Relaxed surfaces of InMo3Te3 (P63/m)

Miller indices refer to the conventional cell with roughly a = 9.6 Å, c = 4.6 Å. A slab's termination, or an adsorbate's site, needn't be the most stable one. Unless it was free, the lattice is the bulk crystal's, which may come from another functional.

A (10-10) slab with Mo6Te6 beyond the crystal's formula (2 In, 12 Mo and 12 Te atoms), relaxed in r2SCAN+rVV10:
26
Lattice="4.581 0 0 0 9.4563 0 0 0 28.878" pbc="T T F"
Te 3.436 5.8 7.32
Te 1.145 2.618 7.922
Mo 1.145 5.237 8.912
Mo 3.436 3.734 9.195
Te 1.145 7.926 9.754
Mo 3.436 6.236 10.082
Mo 1.145 3.247 10.644
Te 3.436 1.539 10.958
Mo 1.145 5.72 11.503
Mo 3.436 4.23 11.784
Te 3.436 6.854 12.835
In 1.145 9.438 12.976
Te 1.145 3.661 13.439
Te 3.436 1.067 15.439
In 3.436 4.746 15.902
Te 1.145 7.33 16.043
Mo 1.145 0.498 17.094
Mo 3.436 8.465 17.375
Te 1.145 3.189 17.92
Mo 3.436 1.481 18.234
Mo 1.145 7.948 18.796
Te 3.436 6.259 19.124
Mo 1.145 0.994 19.682
Mo 3.436 8.948 19.966
Te 3.436 2.11 20.956
Te 1.145 8.384 21.558

A (10-10) slab with Mo6Te6 beyond the crystal's formula (6 In, 24 Mo and 24 Te atoms), relaxed in r2SCAN+rVV10:
54
Lattice="9.162 0 0 0 9.4563 0 0 0 28.878" pbc="T T F"
Te 8.017 5.845 7.31
Te 3.436 5.895 7.307
Te 1.149 2.664 7.84
Te 5.723 2.664 7.84
In 3.436 9.424 7.97
Mo 1.144 5.269 8.9
Mo 5.728 5.269 8.9
Mo 3.436 3.775 9.159
Mo 8.017 3.752 9.158
Te 1.122 7.945 9.806
Te 5.75 7.945 9.806
Mo 3.436 6.239 10.09
Mo 8.017 6.226 10.078
Mo 1.14 3.237 10.582
Mo 5.731 3.237 10.583
Te 3.436 1.509 10.895
Te 8.016 1.532 10.896
Mo 1.145 5.696 11.503
Mo 5.726 5.697 11.503
Mo 3.436 4.206 11.747
Mo 8.017 4.201 11.757
Te 8.018 6.812 12.847
Te 3.435 6.812 12.857
In 5.74 9.445 13.071
In 1.13 9.453 13.057
Te 1.151 3.599 13.394
Te 5.72 3.602 13.395
Te 3.442 1.127 15.483
Te 8.011 1.129 15.484
In 3.422 4.74 15.807
In 8.032 4.731 15.821
Te 1.144 7.373 16.031
Te 5.727 7.373 16.021
Mo 1.145 0.528 17.121
Mo 5.726 0.522 17.131
Mo 3.436 8.488 17.374
Mo 8.017 8.488 17.375
Te 1.145 3.196 17.982
Te 5.726 3.219 17.983
Mo 3.431 1.491 18.295
Mo 8.022 1.491 18.296
Mo 5.726 7.946 18.788
Mo 1.145 7.958 18.8
Te 3.412 6.24 19.072
Te 8.04 6.24 19.072
Mo 1.145 0.976 19.72
Mo 5.726 0.953 19.719
Mo 3.434 8.916 19.978
Mo 8.018 8.916 19.978
In 5.725 4.761 20.908
Te 3.439 2.064 21.038
Te 8.013 2.064 21.038
Te 1.145 8.34 21.568
Te 5.726 8.29 21.571

A (10-10) slab with Mo6Te6 beyond the crystal's formula (6 In, 24 Mo and 24 Te atoms), relaxed in r2SCAN+rVV10:
54
Lattice="9.162 0 0 0 9.4563 0 0 0 33.6886" pbc="T T F"
In 1.144 4.479 7.955
Te 3.438 5.855 9.71
Te 8.014 5.855 9.71
Te 1.145 2.54 10.315
Te 5.726 2.617 10.309
Mo 1.145 5.231 11.342
Mo 5.726 5.224 11.331
Mo 3.444 3.737 11.591
Mo 8.007 3.737 11.592
Te 1.145 7.918 12.198
Te 5.726 7.912 12.178
Mo 3.434 6.225 12.496
Mo 8.017 6.224 12.497
Mo 1.145 3.237 13.04
Mo 5.726 3.223 13.033
Te 3.43 1.526 13.343
Te 8.022 1.526 13.343
Mo 1.145 5.701 13.927
Mo 5.726 5.699 13.918
Mo 3.439 4.203 14.191
Mo 8.012 4.203 14.191
Te 3.438 6.821 15.254
Te 8.014 6.82 15.255
In 1.148 9.426 15.396
In 5.727 9.431 15.394
Te 1.145 3.623 15.834
Te 5.725 3.622 15.83
Te 3.437 1.106 17.859
Te 8.017 1.106 17.854
In 3.435 4.753 18.295
In 8.014 4.759 18.292
Te 1.148 7.364 18.434
Te 5.724 7.364 18.434
Mo 1.15 0.525 19.498
Mo 5.723 0.525 19.498
Mo 3.436 8.485 19.771
Mo 8.017 8.483 19.762
Te 1.14 3.202 20.346
Te 5.732 3.202 20.346
Mo 8.017 1.491 20.648
Mo 3.436 1.505 20.656
Mo 1.145 7.96 21.192
Mo 5.728 7.96 21.192
Te 3.436 6.273 21.511
Te 8.017 6.266 21.49
Mo 1.155 0.991 22.097
Mo 5.718 0.991 22.097
Mo 8.017 8.953 22.346
Mo 3.436 8.96 22.358
Te 3.436 2.111 23.38
Te 8.017 2.188 23.374
Te 1.148 8.329 23.978
Te 5.724 8.33 23.979
In 8.018 0.249 25.734

A (10-10) slab (4 In, 12 Mo and 12 Te atoms), relaxed in r2SCAN+rVV10:
28
Lattice="4.581 0 0 0 9.4563 0 0 0 28.878" pbc="T T F"
Te 3.436 5.946 7.303
Te 1.145 2.716 7.763
In 3.436 0.042 7.949
Mo 1.145 5.311 8.893
Mo 3.436 3.805 9.125
Te 1.145 7.974 9.854
Mo 3.436 6.248 10.089
Mo 1.145 3.242 10.531
Te 3.436 1.516 10.844
Mo 1.145 5.689 11.507
Mo 3.436 4.193 11.727
Te 3.436 6.784 12.869
In 1.145 9.451 13.158
Te 1.145 3.558 13.359
Te 3.436 1.17 15.519
In 3.436 4.734 15.72
Te 1.145 7.4 16.009
Mo 1.145 0.535 17.151
Mo 3.436 8.495 17.371
Te 1.145 3.212 18.034
Mo 3.436 1.486 18.347
Mo 1.145 7.937 18.789
Te 3.436 6.211 19.024
Mo 1.145 0.923 19.753
Mo 3.436 8.873 19.985
In 1.145 4.687 20.929
Te 3.436 2.012 21.115
Te 1.145 8.238 21.575

A (10-10) slab (8 In, 24 Mo and 24 Te atoms), relaxed in r2SCAN+rVV10:
56
Lattice="9.162 0 0 0 9.4563 0 0 0 33.6886" pbc="T T F"
In 1.169 4.584 7.912
Te 3.427 5.91 9.695
Te 8.006 5.929 9.688
Te 1.162 2.594 10.243
Te 5.743 2.665 10.227
In 7.958 9.436 10.413
Mo 1.121 5.274 11.326
Mo 5.705 5.26 11.312
Mo 3.467 3.763 11.556
Mo 8.038 3.778 11.558
Te 1.173 7.947 12.231
Te 5.711 7.94 12.22
Mo 3.455 6.227 12.493
Mo 8.043 6.237 12.502
Mo 1.125 3.24 12.993
Mo 5.698 3.223 12.976
Te 3.417 1.528 13.285
Te 8.015 1.503 13.294
Mo 1.119 5.695 13.926
Mo 5.705 5.689 13.913
Mo 3.462 4.187 14.165
Mo 8.04 4.196 14.158
Te 3.43 6.797 15.26
Te 8 6.801 15.266
In 5.674 0.005 15.474
In 1.153 9.441 15.483
Te 1.151 3.588 15.798
Te 5.744 3.577 15.788
Te 8.011 1.14 17.89
Te 3.418 1.151 17.9
In 3.488 4.723 18.215
In 8.009 4.743 18.206
Te 1.162 7.383 18.423
Te 5.732 7.388 18.428
Mo 1.122 0.532 19.53
Mo 5.7 0.541 19.524
Mo 3.457 8.495 19.775
Mo 8.043 8.49 19.762
Te 1.147 3.225 20.395
Te 5.745 3.2 20.404
Mo 3.464 1.505 20.712
Mo 8.037 1.488 20.696
Mo 1.118 7.948 21.187
Mo 5.707 7.957 21.195
Te 3.451 6.245 21.468
Te 7.989 6.237 21.457
Mo 1.124 0.95 22.13
Mo 5.695 0.965 22.133
Mo 3.457 8.924 22.377
Mo 8.041 8.91 22.363
In 1.204 4.749 23.275
Te 8 2.134 23.446
Te 3.419 2.063 23.461
Te 1.156 8.256 24
Te 5.735 8.274 23.993
In 7.993 0.145 25.777
